Relaxed point defects in AlFe6Ge (P4/mmm)

Each is one defect in a periodic cell, named by the atoms that it adds and removes. Nearby atoms may have rearranged, and its site needn't be the most stable one. Unless it was free, the lattice is the bulk crystal's, which may come from another functional.

One Fe vacancy (Al8Fe47Ge8, net moment 118.6 μB), relaxed in r2SCAN:
63
Lattice="0 7.7163 -6.521 7.7163 0 -6.521 0 -7.7163 -6.521" pbc="T T T"
Fe 5.909 0 -17.946
Ge 5.805 -1.911 -16.303
Fe 3.939 0 -16.303
Ge 5.805 1.911 -16.303
Fe 5.794 -3.809 -14.67
Fe 3.908 -1.923 -14.67
Fe 5.909 0 -14.66
Fe 3.908 1.923 -14.67
Fe 5.794 3.809 -14.67
Fe 5.795 -1.921 -12.964
Al 3.858 0 -13.042
Fe 5.795 1.921 -12.964
Fe 3.908 -5.794 -11.414
Fe 5.794 -3.908 -11.414
Fe 1.923 -3.809 -11.414
Fe 3.809 -1.923 -11.414
Fe 0 -1.807 -11.425
Fe 1.807 0 -11.425
Fe 0 1.807 -11.425
Fe 3.809 1.923 -11.414
Fe 1.923 3.809 -11.414
Fe 5.794 3.908 -11.414
Fe 3.908 5.794 -11.414
Fe 5.734 0 -11.346
Ge 1.965 -5.751 -9.782
Fe 3.858 -3.858 -9.782
Fe 0 -3.777 -9.782
Ge 5.751 -1.965 -9.782
Ge 1.911 -1.911 -9.782
Fe 3.777 0 -9.782
Ge 1.911 1.911 -9.782
Ge 5.751 1.965 -9.782
Fe 0 3.777 -9.782
Fe 3.858 3.858 -9.782
Ge 1.965 5.751 -9.782
Fe 5.734 0 -8.217
Fe 1.923 -3.809 -8.149
Fe 3.809 -1.923 -8.149
Fe 0 -1.807 -8.138
Fe 1.807 0 -8.138
Fe 0 1.807 -8.138
Fe 3.809 1.923 -8.149
Fe 1.923 3.809 -8.149
Fe 1.921 -5.795 -6.599
Fe 5.795 -1.921 -6.599
Fe 5.795 1.921 -6.599
Fe 1.921 5.795 -6.599
Al 0 -3.858 -6.521
Al 3.858 -3.858 -6.521
Al 3.858 0 -6.521
Al 0 3.858 -6.521
Al 3.858 3.858 -6.521
Fe 1.921 -1.921 -6.443
Al 0 0 -6.36
Fe 1.921 1.921 -6.443
Fe 0 -1.982 -4.825
Fe 1.982 0 -4.825
Fe 0 1.982 -4.825
Fe 0 0 -3.261
Fe 0 -1.982 -1.696
Fe 1.982 0 -1.696
Fe 0 1.982 -1.696
Al 0 0 -0.161

One Al vacancy (Al7Fe48Ge8, net moment 122.2 μB), relaxed in r2SCAN:
63
Lattice="0 7.7163 -6.521 7.7163 0 -6.521 0 -7.7163 -6.521" pbc="T T T"
Ge 5.772 -1.911 -16.275
Fe 7.684 0 -16.344
Ge 5.772 1.911 -16.275
Fe 3.861 0 -16.249
Fe 5.79 -3.819 -14.683
Fe 5.79 3.819 -14.683
Fe 3.83 -1.923 -14.629
Fe 1.925 0 -14.586
Fe 5.785 0 -14.65
Fe 3.83 1.923 -14.629
Al 3.875 -3.856 -13.008
Fe 5.806 -1.92 -13.044
Al 3.883 0 -12.977
Fe 5.806 1.92 -13.044
Al 3.875 3.856 -13.008
Fe 1.967 -1.964 -12.922
Fe 1.967 1.964 -12.922
Fe 7.628 -5.821 -11.477
Fe 7.628 5.821 -11.477
Fe 5.802 -3.855 -11.382
Fe 7.674 -1.888 -11.35
Fe 1.874 0 -11.441
Fe 5.823 0 -11.354
Fe 7.674 1.888 -11.35
Fe 5.802 3.855 -11.382
Fe 3.965 -1.931 -11.343
Fe 3.965 1.931 -11.343
Ge 1.9 -1.953 -9.882
Ge 1.9 1.953 -9.882
Fe 3.867 -3.913 -9.827
Fe 3.867 3.913 -9.827
Fe 3.863 0 -9.736
Ge 5.804 -1.843 -9.575
Ge 5.804 1.843 -9.575
Fe 1.942 -3.869 -8.158
Fe 3.736 -2.017 -8.205
Fe 0.03 -1.92 -8.17
Fe 1.881 0 -8.212
Fe 0.03 1.92 -8.17
Fe 3.736 2.017 -8.205
Fe 1.942 3.869 -8.158
Fe 0.114 -5.768 -8.11
Fe 0.114 5.768 -8.11
Fe 5.766 -1.919 -6.708
Al 3.909 0 -6.738
Fe 5.766 1.919 -6.708
Fe 7.658 0 -6.59
Al 0.002 -3.822 -6.502
Fe 1.916 -1.913 -6.496
Al 0.006 0 -6.516
Fe 1.916 1.913 -6.496
Al 0.002 3.822 -6.502
Fe 3.927 -1.841 -4.964
Fe 5.749 0 -4.954
Fe 3.927 1.841 -4.964
Fe 1.932 -3.795 -4.883
Fe 1.978 0 -4.918
Fe 1.932 3.795 -4.883
Fe 0.002 -3.865 -3.278
Ge 1.97 -1.899 -3.29
Ge 1.97 1.899 -3.29
Fe 0.002 3.865 -3.278
Fe 0.003 0 -3.158

One Ge vacancy (Al8Fe48Ge7, net moment 121.8 μB), relaxed in r2SCAN:
63
Lattice="0 7.7163 -6.521 7.7163 0 -6.521 0 -7.7163 -6.521" pbc="T T T"
Fe 7.678 -0.038 -16.303
Ge 5.809 1.929 -16.303
Fe 5.787 0.015 -14.663
Fe 5.787 3.843 -14.663
Fe 5.787 -1.929 -13.042
Al 0.016 0.016 -13.026
Al 3.842 0.016 -13.026
Fe 5.787 1.929 -13.042
Al 3.842 3.842 -13.026
Fe 5.787 -7.701 -11.421
Fe 3.873 -5.787 -11.39
Fe 5.787 -3.873 -11.421
Fe 1.929 -3.843 -11.39
Fe 0.015 -1.929 -11.421
Fe 3.843 -1.929 -11.421
Fe 5.788 0.015 -11.421
Fe 7.701 1.929 -11.39
Fe 5.788 3.843 -11.421
Fe 1.929 0.129 -11.305
Fe 0.129 1.929 -11.305
Fe 3.729 1.929 -11.305
Fe 1.929 3.729 -11.305
Fe 3.865 -3.851 -9.782
Fe 7.678 -3.82 -9.782
Ge 1.929 -1.907 -9.782
Ge 5.787 -1.929 -9.782
Fe 3.896 -0.038 -9.782
Fe 7.71 -0.007 -9.782
Ge 5.765 1.929 -9.782
Fe 3.896 3.896 -9.782
Fe 7.71 3.865 -9.782
Ge 1.929 5.765 -9.782
Ge 5.787 5.787 -9.782
Fe 3.865 7.71 -9.782
Fe 1.929 0.129 -8.259
Fe 0.129 1.929 -8.259
Fe 3.729 1.929 -8.259
Fe 1.929 3.729 -8.259
Fe 3.873 -5.787 -8.174
Fe 1.929 -3.843 -8.174
Fe 7.701 1.929 -8.174
Fe 0.015 -1.929 -8.142
Fe 3.843 -1.929 -8.142
Fe 5.788 0.015 -8.142
Fe 5.788 3.843 -8.142
Fe 0.015 5.788 -8.142
Fe 3.843 5.788 -8.142
Fe 1.929 -5.787 -6.574
Al 0.016 -3.874 -6.504
Fe 1.929 -1.929 -6.521
Fe 5.787 -1.929 -6.521
Al 0.016 0.016 -6.538
Al 3.842 0.016 -6.538
Fe 1.929 1.929 -6.468
Fe 5.787 1.929 -6.521
Al 0.016 3.842 -6.538
Al 3.842 3.842 -6.538
Fe 1.929 5.787 -6.521
Fe 0.015 -1.929 -4.9
Fe 3.843 -1.929 -4.9
Fe 1.929 -0.015 -4.869
Ge 1.929 1.929 -3.261
Fe 1.929 -0.015 -1.652
